Relaxed structures from a DFT study of Co at the coincidence interface of Ru(0001) with N-terminated WC-type TaN(0001)

They can include metastable forms and reference structures, such as a clean host or a free molecule. Learned potentials proposed many of the starting structures, and made any amorphous part.

A periodic cell (CoN52Ru95Ta39, net moment 2.5 μB), relaxed in r2SCAN with the first 42 atoms held:
187
Lattice="10.8172 0 0 -5.4086 9.368 0 -5.4086 3.1227 22.3276" pbc="T T T"
Ta 5.382 3.135 19.034
Ta -2.513 3.827 19.01
Ta 0.411 4.533 19.034
Ta 3.305 5.283 19.022
Ta -4.585 6.02 19.01
Ta -1.65 6.718 19.01
Ta 1.244 7.453 19.029
Ta -6.669 8.159 19.029
Ta -3.723 8.896 19.034
Ta -0.824 9.621 19.022
Ta -8.732 10.321 19.029
Ta -5.82 11.028 19.022
Ta -2.916 11.767 19.061
N -2.916 5.522 20.111
N -0.888 3.342 20.158
N -5.817 4.856 20.158
N -0.02 6.228 20.165
N -4.975 7.676 20.165
N -2.042 8.367 20.158
N -9.161 12.029 20.165
N 2.049 4.13 20.273
N 2.893 6.957 20.268
N 0.831 9.142 20.268
N -7.063 9.834 20.268
N -4.194 10.517 20.273
N -1.194 11.285 20.273
Ru 2.553 5.537 21.945
Ru -0.228 10.146 21.945
Ru -5.663 10.25 21.945
Ru 3.923 3.107 22.012
Ru 1.165 3.283 22.012
Ru -6.988 7.843 22.005
Ru 1.131 7.888 22.005
Ru -8.298 10.202 22.005
Ru -3.017 10.175 22.012
Ru -4.207 3.129 22.051
Ru -1.509 3.239 22.06
Ru -5.596 5.445 22.06
Ru -2.916 5.522 22.095
Ru -0.198 5.599 22.051
Ru -4.342 7.836 22.051
Ru -1.642 7.881 22.06
Ru -2.912 5.522 1.739
Ru -0.216 0.829 1.789
Ru 2.489 0.837 1.808
Ru 5.212 0.834 1.79
Ru 7.919 0.831 1.755
Ru -1.555 3.179 1.757
Ru 1.146 3.184 1.803
Ru 3.852 3.172 1.802
Ru 6.575 3.168 1.762
Ru -0.211 5.545 1.763
Ru 2.494 5.531 1.792
Ru 5.202 5.516 1.755
Ru -4.283 7.847 1.76
Ru -1.563 7.865 1.754
Ru 1.143 7.877 1.754
Ru 3.837 7.854 1.754
Ru -0.194 2.391 3.918
Ru 2.501 2.393 3.933
Ru 5.203 2.395 3.919
Ru 7.92 2.39 3.888
Ru -1.55 4.738 3.872
Ru 1.149 4.736 3.909
Ru 3.848 4.732 3.906
Ru 6.557 4.733 3.871
Ru -2.911 7.085 3.88
Ru -0.204 7.089 3.889
Ru 2.494 7.081 3.907
Ru 5.196 7.074 3.887
Ru -4.258 9.42 3.912
Ru -1.558 9.431 3.909
Ru 1.154 9.428 3.909
Ru 3.857 9.414 3.91
Ru -1.547 3.176 6.047
Ru 6.57 3.173 6.046
Ru -2.904 5.519 6.025
Ru -0.201 5.523 6.044
Ru 5.212 5.516 6.041
Ru -4.261 7.853 6.05
Ru -1.55 7.859 6.046
Ru 1.157 7.864 6.05
Ru 1.151 3.181 6.075
Ru 3.863 3.174 6.069
Ru 2.502 5.524 6.065
Ru 3.855 7.858 6.051
Ru -5.612 10.196 6.066
Ru -2.907 10.196 6.094
Ru -0.19 10.197 6.065
Ru 2.509 10.196 6.052
Ru -1.549 4.738 8.142
Ru 6.568 4.733 8.139
Ru -2.902 7.078 8.146
Ru -0.186 2.382 8.195
Ru 2.514 2.375 8.207
Ru 5.218 2.38 8.199
Ru 7.923 2.384 8.159
Ru 1.163 4.745 8.205
Ru 3.854 4.74 8.184
Ru -0.184 7.08 8.159
Ru 2.506 7.079 8.204
Ru 5.204 7.075 8.169
Ru -4.248 9.424 8.214
Ru -1.553 9.434 8.2
Ru 1.165 9.416 8.203
Ru 3.862 9.414 8.205
Ru 6.654 3.131 10.216
Ru -1.47 3.236 10.224
Ru 5.221 5.409 10.219
Ru -2.907 5.517 10.187
Ru -0.21 5.608 10.219
Ru -4.327 7.798 10.237
Ru -1.634 7.879 10.224
Ru 3.916 3.1 10.252
Ru 1.214 3.225 10.255
Ru 2.542 5.472 10.341
Ru 3.872 7.799 10.291
Ru 1.099 7.882 10.29
Co -3.01 10.177 10.334
Ru -0.223 10.194 10.332
Ru 2.57 10.234 10.283
Ru -5.592 10.26 10.341
N 4.164 1.925 12.007
N 2.039 4.114 12.018
N 2.897 6.951 11.979
N 0.805 9.136 11.985
N -7.074 9.853 11.992
N -4.18 10.543 11.993
N 7.016 2.678 12.12
N -0.892 3.359 12.127
N 5 4.854 12.126
N -0.02 6.199 12.114
N -4.964 7.7 12.114
N -2.079 8.393 12.099
N -2.924 5.531 12.161
Ta 2.48 2.408 13.216
Ta 1.239 7.455 13.237
Ta -6.68 8.168 13.239
Ta -0.836 9.619 13.243
Ta 2.069 10.322 13.235
Ta -5.829 11.033 13.245
Ta 5.366 3.131 13.261
Ta -2.524 3.833 13.261
Ta 0.405 4.544 13.267
Ta 3.3 5.29 13.25
Ta -4.593 6.025 13.266
Ta -1.657 6.73 13.258
Ta -3.746 8.906 13.256
N -3.763 2.638 14.739
N -0.844 3.345 14.745
N 2.065 4.077 14.727
N 4.966 4.813 14.745
N -0.004 6.246 14.738
N 2.895 6.968 14.711
N -5.006 7.694 14.739
N -2.075 8.419 14.737
N 0.827 9.133 14.711
N -7.083 9.841 14.711
N -4.164 10.571 14.722
N -1.266 11.297 14.724
N -2.92 5.526 14.754
Ta 2.486 2.402 16.14
Ta 5.392 3.124 16.142
Ta -2.507 3.838 16.138
Ta 0.407 4.557 16.143
Ta 3.313 5.284 16.138
Ta -4.589 6.009 16.139
Ta -1.668 6.728 16.136
Ta 1.24 7.448 16.134
Ta -6.667 8.167 16.135
Ta -3.749 8.892 16.139
Ta -0.838 9.614 16.135
Ta 2.072 10.328 16.134
Ta -5.831 11.044 16.137
N -3.755 2.636 17.538
N -0.836 3.342 17.535
N 4.968 4.809 17.536
N -2.919 5.524 17.52
N -0.001 6.245 17.538
N -5.002 7.691 17.538
N -2.073 8.418 17.534
N 2.067 4.072 17.56
N 2.895 6.966 17.555
N 0.831 9.135 17.554
N -7.076 9.838 17.555
N -4.156 10.567 17.559
N -1.261 11.298 17.559

A periodic cell (CoN52Ru95Ta39, net moment 1.9 μB), relaxed in r2SCAN with the first 42 atoms held:
187
Lattice="10.8172 0 0 -5.4086 9.368 0 -5.4086 3.1227 22.3276" pbc="T T T"
Ta 5.382 3.135 19.034
Ta -2.513 3.827 19.01
Ta 0.411 4.533 19.034
Ta 3.305 5.283 19.022
Ta -4.585 6.02 19.01
Ta -1.65 6.718 19.01
Ta 1.244 7.453 19.029
Ta -6.669 8.159 19.029
Ta -3.723 8.896 19.034
Ta -0.824 9.621 19.022
Ta -8.732 10.321 19.029
Ta -5.82 11.028 19.022
Ta -2.916 11.767 19.061
N -2.916 5.522 20.111
N -0.888 3.342 20.158
N -5.817 4.856 20.158
N -0.02 6.228 20.165
N -4.975 7.676 20.165
N -2.042 8.367 20.158
N -9.161 12.029 20.165
N 2.049 4.13 20.273
N 2.893 6.957 20.268
N 0.831 9.142 20.268
N -7.063 9.834 20.268
N -4.194 10.517 20.273
N -1.194 11.285 20.273
Ru 2.553 5.537 21.945
Ru -0.228 10.146 21.945
Ru -5.663 10.25 21.945
Ru 3.923 3.107 22.012
Ru 1.165 3.283 22.012
Ru -6.988 7.843 22.005
Ru 1.131 7.888 22.005
Ru -8.298 10.202 22.005
Ru -3.017 10.175 22.012
Ru -4.207 3.129 22.051
Ru -1.509 3.239 22.06
Ru -5.596 5.445 22.06
Ru -2.916 5.522 22.095
Ru -0.198 5.599 22.051
Ru -4.342 7.836 22.051
Ru -1.642 7.881 22.06
Ru -2.918 5.523 1.738
Ru -0.223 0.833 1.791
Ru 2.483 0.84 1.804
Ru 5.206 0.836 1.791
Ru 7.912 0.835 1.755
Ru -1.563 3.185 1.755
Ru 1.142 3.189 1.803
Ru 3.846 3.177 1.802
Ru 6.568 3.172 1.769
Ru -0.218 5.549 1.763
Ru 2.489 5.535 1.793
Ru 5.194 5.52 1.755
Ru -4.291 7.851 1.761
Ru -1.569 7.868 1.756
Ru 1.137 7.882 1.756
Ru 3.831 7.857 1.756
Ru -0.21 2.4 3.906
Ru 2.486 2.404 3.933
Ru 5.191 2.406 3.911
Ru 7.906 2.399 3.892
Ru -1.567 4.745 3.879
Ru 1.134 4.745 3.91
Ru 3.834 4.738 3.919
Ru 6.543 4.74 3.875
Ru -2.925 7.09 3.872
Ru -0.218 7.099 3.891
Ru 2.479 7.09 3.914
Ru 5.181 7.081 3.89
Ru -4.274 9.429 3.909
Ru -1.571 9.438 3.907
Ru 1.139 9.438 3.922
Ru 3.842 9.422 3.91
Ru -1.575 3.189 6.044
Ru -2.928 5.53 6.027
Ru -0.226 5.537 6.046
Ru 5.189 5.53 6.047
Ru -4.285 7.865 6.046
Ru -1.577 7.872 6.043
Ru 1.127 3.196 6.071
Ru 3.842 3.185 6.072
Ru 6.547 3.185 6.064
Ru 2.483 5.538 6.069
Ru 1.132 7.879 6.057
Ru 3.828 7.876 6.056
Ru -5.641 10.21 6.064
Ru -2.933 10.209 6.072
Ru -0.215 10.213 6.065
Ru 2.484 10.213 6.054
Ru -1.58 4.753 8.146
Ru -2.933 7.09 8.142
Ru -0.228 2.402 8.19
Ru 2.474 2.406 8.202
Ru 5.203 2.404 8.207
Ru 7.88 2.407 8.182
Ru 6.539 4.731 8.164
Ru 1.134 4.767 8.192
Ru 3.829 4.752 8.198
Ru -0.22 7.1 8.162
Ru 2.479 7.095 8.204
Ru 5.171 7.098 8.166
Ru -4.301 9.431 8.194
Ru -1.572 9.44 8.187
Ru 1.132 9.448 8.215
Ru 3.815 9.439 8.219
Ru 3.854 3.115 10.239
Ru -1.489 3.256 10.235
Ru 1.163 3.266 10.224
Ru 5.208 5.437 10.235
Ru -2.924 5.535 10.189
Ru -0.228 5.621 10.222
Ru -4.352 7.821 10.222
Ru -1.666 7.913 10.218
Ru -3.027 10.217 10.237
Co 6.623 3.159 10.29
Ru 2.516 5.487 10.346
Ru 3.834 7.818 10.29
Ru 1.068 7.9 10.284
Ru -0.292 10.205 10.34
Ru -5.623 10.261 10.334
Ru 2.478 10.286 10.334
N 4.208 1.916 12.008
N 7.058 2.633 12.047
N 2.06 4.103 12.019
N 2.914 6.941 11.986
N 0.831 9.125 11.975
N -7.05 9.842 11.976
N -4.156 10.528 12.026
N -0.871 3.342 12.125
N 5.015 4.832 12.117
N -0.005 6.184 12.119
N -4.937 7.696 12.119
N -2.039 8.356 12.129
N -2.908 5.512 12.157
Ta 2.509 2.397 13.221
Ta 5.404 3.119 13.244
Ta -2.51 3.814 13.249
Ta 1.258 7.443 13.235
Ta -6.66 8.159 13.236
Ta -0.815 9.611 13.248
Ta 2.091 10.312 13.232
Ta 0.425 4.529 13.267
Ta 3.32 5.278 13.252
Ta -4.578 6.013 13.257
Ta -1.641 6.707 13.263
Ta -3.72 8.895 13.265
Ta -5.812 11.025 13.25
N -3.746 2.629 14.723
N -0.829 3.336 14.743
N 2.082 4.068 14.728
N 4.982 4.806 14.741
N 0.01 6.235 14.74
N 2.909 6.961 14.711
N -4.992 7.687 14.739
N -2.061 8.409 14.745
N 0.841 9.125 14.709
N -7.068 9.834 14.709
N -4.146 10.563 14.728
N -1.247 11.29 14.722
N -2.911 5.516 14.752
Ta 2.499 2.396 16.142
Ta 5.404 3.119 16.135
Ta -2.496 3.831 16.134
Ta 0.418 4.55 16.143
Ta 3.324 5.278 16.137
Ta -4.58 6.002 16.136
Ta -1.658 6.72 16.138
Ta 1.25 7.441 16.134
Ta -6.657 8.161 16.134
Ta -3.737 8.886 16.143
Ta -0.827 9.608 16.137
Ta 2.082 10.321 16.132
Ta -5.82 11.038 16.138
N -3.748 2.632 17.535
N -0.831 3.338 17.535
N 4.975 4.805 17.534
N -2.913 5.518 17.52
N 0.006 6.24 17.539
N -4.997 7.686 17.538
N -2.065 8.414 17.536
N 2.074 4.068 17.56
N 2.902 6.962 17.555
N 0.838 9.131 17.554
N -7.07 9.834 17.555
N -4.149 10.564 17.56
N -1.253 11.295 17.558

A periodic cell (CoN52Ru95Ta39, net moment 1.7 μB), relaxed in r2SCAN with the first 42 atoms held:
187
Lattice="10.8172 0 0 -5.4086 9.368 0 -5.4086 3.1227 22.3276" pbc="T T T"
Ta 5.382 3.135 19.034
Ta -2.513 3.827 19.01
Ta 0.411 4.533 19.034
Ta 3.305 5.283 19.022
Ta -4.585 6.02 19.01
Ta -1.65 6.718 19.01
Ta 1.244 7.453 19.029
Ta -6.669 8.159 19.029
Ta -3.723 8.896 19.034
Ta -0.824 9.621 19.022
Ta -8.732 10.321 19.029
Ta -5.82 11.028 19.022
Ta -2.916 11.767 19.061
N -2.916 5.522 20.111
N -0.888 3.342 20.158
N -5.817 4.856 20.158
N -0.02 6.228 20.165
N -4.975 7.676 20.165
N -2.042 8.367 20.158
N -9.161 12.029 20.165
N 2.049 4.13 20.273
N 2.893 6.957 20.268
N 0.831 9.142 20.268
N -7.063 9.834 20.268
N -4.194 10.517 20.273
N -1.194 11.285 20.273
Ru 2.553 5.537 21.945
Ru -0.228 10.146 21.945
Ru -5.663 10.25 21.945
Ru 3.923 3.107 22.012
Ru 1.165 3.283 22.012
Ru -6.988 7.843 22.005
Ru 1.131 7.888 22.005
Ru -8.298 10.202 22.005
Ru -3.017 10.175 22.012
Ru -4.207 3.129 22.051
Ru -1.509 3.239 22.06
Ru -5.596 5.445 22.06
Ru -2.916 5.522 22.095
Ru -0.198 5.599 22.051
Ru -4.342 7.836 22.051
Ru -1.642 7.881 22.06
Ru -2.915 5.524 1.737
Ru -0.219 0.831 1.792
Ru 2.487 0.839 1.803
Ru 5.209 0.836 1.793
Ru 7.916 0.834 1.755
Ru -1.559 3.183 1.756
Ru 1.145 3.187 1.803
Ru 3.85 3.174 1.802
Ru 6.573 3.171 1.761
Ru -0.213 5.548 1.762
Ru 2.492 5.535 1.791
Ru 5.199 5.519 1.761
Ru -4.287 7.85 1.761
Ru -1.567 7.867 1.757
Ru 1.141 7.879 1.756
Ru 3.834 7.855 1.753
Ru -0.201 2.399 3.906
Ru 2.494 2.401 3.933
Ru 5.199 2.403 3.918
Ru 7.914 2.396 3.889
Ru -1.557 4.745 3.872
Ru 1.142 4.742 3.908
Ru 3.842 4.738 3.909
Ru 6.552 4.739 3.873
Ru -2.919 7.087 3.881
Ru -0.209 7.096 3.892
Ru 2.488 7.086 3.921
Ru 5.19 7.078 3.893
Ru -4.265 9.427 3.91
Ru -1.563 9.436 3.909
Ru 1.148 9.434 3.912
Ru 3.851 9.419 3.91
Ru -1.559 3.188 6.046
Ru 6.561 3.185 6.047
Ru -2.914 5.524 6.026
Ru -0.21 5.534 6.046
Ru -4.271 7.862 6.046
Ru -1.562 7.867 6.046
Ru 1.143 3.192 6.073
Ru 3.856 3.184 6.073
Ru 2.497 5.534 6.066
Ru 5.202 5.523 6.058
Ru 1.147 7.873 6.056
Ru 3.848 7.869 6.053
Ru -5.622 10.206 6.067
Ru -2.916 10.204 6.072
Ru -0.201 10.21 6.068
Ru 2.5 10.206 6.053
Ru -1.558 4.752 8.149
Ru -2.919 7.085 8.148
Ru -0.206 2.399 8.189
Ru 2.501 2.407 8.204
Ru 5.209 2.401 8.205
Ru 7.909 2.395 8.165
Ru 1.155 4.763 8.196
Ru 3.855 4.762 8.195
Ru 6.544 4.75 8.162
Ru -0.2 7.096 8.164
Ru 2.5 7.091 8.208
Ru 5.189 7.068 8.188
Ru -4.276 9.432 8.197
Ru -1.55 9.433 8.192
Ru 1.149 9.433 8.203
Ru 3.853 9.427 8.202
Ru 3.885 3.132 10.247
Ru 6.639 3.138 10.229
Ru -1.485 3.245 10.227
Ru 1.198 3.257 10.236
Ru -2.917 5.525 10.194
Ru -0.206 5.617 10.221
Ru -4.333 7.821 10.227
Ru -1.649 7.901 10.227
Ru -2.982 10.22 10.228
Co 5.226 5.402 10.28
Ru 3.861 7.821 10.297
Ru 1.086 7.9 10.288
Ru -0.262 10.207 10.344
Ru 2.556 10.248 10.281
Ru -5.588 10.267 10.343
Ru 2.549 5.495 10.356
N 4.186 1.92 12.016
N 2.048 4.109 12.015
N 2.903 6.945 11.974
N 0.814 9.132 11.986
N -7.065 9.846 11.981
N -4.179 10.532 12.019
N 7.03 2.668 12.119
N -0.886 3.35 12.128
N 5.005 4.84 12.07
N -0.016 6.19 12.119
N -4.966 7.691 12.103
N -2.056 8.36 12.125
N -2.917 5.517 12.159
Ta 2.49 2.396 13.221
Ta 3.315 5.279 13.238
Ta -4.593 6.014 13.246
Ta 1.248 7.446 13.235
Ta -6.672 8.162 13.237
Ta 2.076 10.314 13.237
Ta 5.377 3.129 13.254
Ta -2.518 3.823 13.262
Ta 0.415 4.533 13.266
Ta -1.652 6.713 13.265
Ta -3.736 8.895 13.258
Ta -0.828 9.613 13.251
Ta -5.826 11.027 13.252
N -3.757 2.632 14.738
N -0.838 3.339 14.746
N 2.072 4.069 14.725
N 4.972 4.809 14.73
N 0.003 6.237 14.74
N 2.901 6.962 14.707
N -5.002 7.688 14.733
N -2.071 8.412 14.744
N 0.833 9.127 14.711
N -7.078 9.836 14.71
N -4.158 10.563 14.726
N -1.259 11.293 14.725
N -2.918 5.519 14.754
Ta 2.491 2.397 16.141
Ta 5.397 3.121 16.139
Ta -2.504 3.833 16.138
Ta 0.413 4.552 16.143
Ta 3.318 5.279 16.134
Ta -4.586 6.005 16.133
Ta -1.664 6.723 16.139
Ta 1.244 7.442 16.134
Ta -6.663 8.162 16.133
Ta -3.744 8.887 16.14
Ta -0.834 9.609 16.137
Ta 2.075 10.323 16.134
Ta -5.827 11.039 16.138
N -3.753 2.633 17.538
N -0.834 3.34 17.536
N 4.97 4.807 17.533
N -2.918 5.521 17.52
N 0.002 6.242 17.538
N -5 7.687 17.537
N -2.071 8.415 17.535
N 2.071 4.07 17.559
N 2.898 6.962 17.554
N 0.834 9.131 17.555
N -7.074 9.835 17.555
N -4.153 10.564 17.559
N -1.258 11.296 17.559

A periodic cell (CoN52Ru95Ta39, net moment 2.5 μB), relaxed in r2SCAN with the first 42 atoms held:
187
Lattice="10.8172 0 0 -5.4086 9.368 0 -5.4086 3.1227 22.3276" pbc="T T T"
Ta 5.382 3.135 19.034
Ta -2.513 3.827 19.01
Ta 0.411 4.533 19.034
Ta 3.305 5.283 19.022
Ta -4.585 6.02 19.01
Ta -1.65 6.718 19.01
Ta 1.244 7.453 19.029
Ta -6.669 8.159 19.029
Ta -3.723 8.896 19.034
Ta -0.824 9.621 19.022
Ta -8.732 10.321 19.029
Ta -5.82 11.028 19.022
Ta -2.916 11.767 19.061
N -2.916 5.522 20.111
N -0.888 3.342 20.158
N -5.817 4.856 20.158
N -0.02 6.228 20.165
N -4.975 7.676 20.165
N -2.042 8.367 20.158
N -9.161 12.029 20.165
N 2.049 4.13 20.273
N 2.893 6.957 20.268
N 0.831 9.142 20.268
N -7.063 9.834 20.268
N -4.194 10.517 20.273
N -1.194 11.285 20.273
Ru 2.553 5.537 21.945
Ru -0.228 10.146 21.945
Ru -5.663 10.25 21.945
Ru 3.923 3.107 22.012
Ru 1.165 3.283 22.012
Ru -6.988 7.843 22.005
Ru 1.131 7.888 22.005
Ru -8.298 10.202 22.005
Ru -3.017 10.175 22.012
Ru -4.207 3.129 22.051
Ru -1.509 3.239 22.06
Ru -5.596 5.445 22.06
Ru -2.916 5.522 22.095
Ru -0.198 5.599 22.051
Ru -4.342 7.836 22.051
Ru -1.642 7.881 22.06
Ru -2.922 5.525 1.737
Ru -0.228 0.834 1.791
Ru 2.479 0.841 1.803
Ru 5.201 0.838 1.79
Ru 7.907 0.835 1.763
Ru -1.567 3.183 1.755
Ru 1.137 3.189 1.803
Ru 3.843 3.177 1.803
Ru 6.565 3.172 1.762
Ru -0.221 5.549 1.762
Ru 2.484 5.537 1.793
Ru 5.189 5.521 1.755
Ru -4.295 7.851 1.76
Ru -1.573 7.868 1.754
Ru 1.133 7.882 1.753
Ru 3.826 7.858 1.754
Ru -0.22 2.403 3.914
Ru 2.477 2.405 3.933
Ru 5.183 2.405 3.918
Ru 7.897 2.4 3.891
Ru -1.574 4.747 3.871
Ru 1.126 4.746 3.91
Ru 3.824 4.74 3.91
Ru 6.533 4.742 3.87
Ru -2.935 7.092 3.868
Ru -0.225 7.098 3.887
Ru 2.47 7.093 3.92
Ru 5.173 7.082 3.886
Ru -4.283 9.432 3.906
Ru -1.58 9.439 3.906
Ru 1.13 9.437 3.912
Ru 3.832 9.425 3.914
Ru -1.59 3.189 6.048
Ru -2.938 5.533 6.021
Ru -0.237 5.539 6.044
Ru 5.173 5.533 6.044
Ru -4.301 7.867 6.042
Ru -1.592 7.874 6.039
Ru 1.11 3.196 6.075
Ru 3.828 3.186 6.074
Ru 6.532 3.188 6.05
Ru 2.468 5.543 6.071
Ru 1.117 7.881 6.058
Ru 3.816 7.876 6.055
Ru -5.653 10.212 6.063
Ru -2.947 10.211 6.067
Ru -0.232 10.214 6.062
Ru 2.47 10.214 6.065
Ru -1.597 4.759 8.142
Ru 6.521 4.756 8.14
Ru -2.953 7.094 8.136
Ru -0.254 2.403 8.198
Ru 2.456 2.41 8.199
Ru 5.179 2.394 8.206
Ru 7.866 2.389 8.19
Ru 1.117 4.768 8.193
Ru 3.808 4.755 8.191
Ru -0.24 7.1 8.158
Ru 2.46 7.107 8.214
Ru 5.154 7.097 8.167
Ru -4.315 9.438 8.192
Ru -1.594 9.441 8.181
Ru 1.126 9.44 8.205
Ru 3.792 9.45 8.214
Ru 3.831 3.12 10.228
Ru -1.514 3.285 10.25
Ru 1.145 3.267 10.233
Ru 5.186 5.436 10.218
Ru -2.941 5.537 10.185
Ru -0.244 5.625 10.213
Ru -4.366 7.83 10.222
Ru -1.687 7.913 10.214
Ru -3.054 10.224 10.238
Ru 6.555 3.168 10.25
Ru 2.502 5.5 10.339
Ru 3.821 7.833 10.307
Ru 1.051 7.887 10.287
Ru -5.653 10.263 10.334
Ru -0.338 10.208 10.351
Co 2.469 10.235 10.383
N 4.219 1.909 12.018
N 2.074 4.098 12.017
N 2.929 6.942 11.989
N 0.86 9.141 11.955
N -7.037 9.828 11.968
N -4.139 10.525 12.03
N 7.091 2.606 12.076
N -0.849 3.348 12.119
N 5.027 4.846 12.123
N 0.006 6.184 12.113
N -4.925 7.687 12.121
N -2.027 8.356 12.13
N -2.894 5.516 12.159
Ta 2.52 2.394 13.224
Ta 5.418 3.122 13.247
Ta 3.331 5.275 13.249
Ta 1.267 7.443 13.234
Ta -6.644 8.157 13.236
Ta -0.796 9.606 13.248
Ta 2.109 10.302 13.24
Ta -5.803 11.019 13.249
Ta -2.497 3.813 13.254
Ta 0.439 4.528 13.266
Ta -4.56 6.007 13.268
Ta -1.627 6.709 13.264
Ta -3.707 8.893 13.263
N -3.735 2.628 14.732
N -0.819 3.334 14.74
N 2.091 4.066 14.728
N 4.992 4.802 14.743
N 0.019 6.233 14.739
N 2.917 6.957 14.71
N -4.983 7.686 14.742
N -2.052 8.407 14.746
N 0.85 9.121 14.71
N -7.056 9.83 14.71
N -4.138 10.56 14.729
N -1.236 11.29 14.72
N -2.902 5.513 14.755
Ta 2.506 2.394 16.142
Ta 5.412 3.118 16.138
Ta -2.489 3.83 16.136
Ta 0.425 4.548 16.142
Ta 3.331 5.276 16.137
Ta -4.573 6.001 16.139
Ta -1.651 6.719 16.139
Ta 1.257 7.439 16.134
Ta -6.65 8.159 16.135
Ta -3.73 8.884 16.143
Ta -0.82 9.606 16.137
Ta 2.089 10.32 16.133
Ta -5.813 11.036 16.138
N -3.743 2.631 17.536
N -0.825 3.337 17.535
N 4.978 4.804 17.535
N -2.908 5.518 17.521
N 0.01 6.239 17.538
N -4.992 7.686 17.539
N -2.061 8.413 17.536
N 2.078 4.068 17.56
N 2.905 6.961 17.555
N 0.842 9.129 17.555
N -7.065 9.834 17.555
N -4.146 10.563 17.56
N -1.249 11.294 17.559
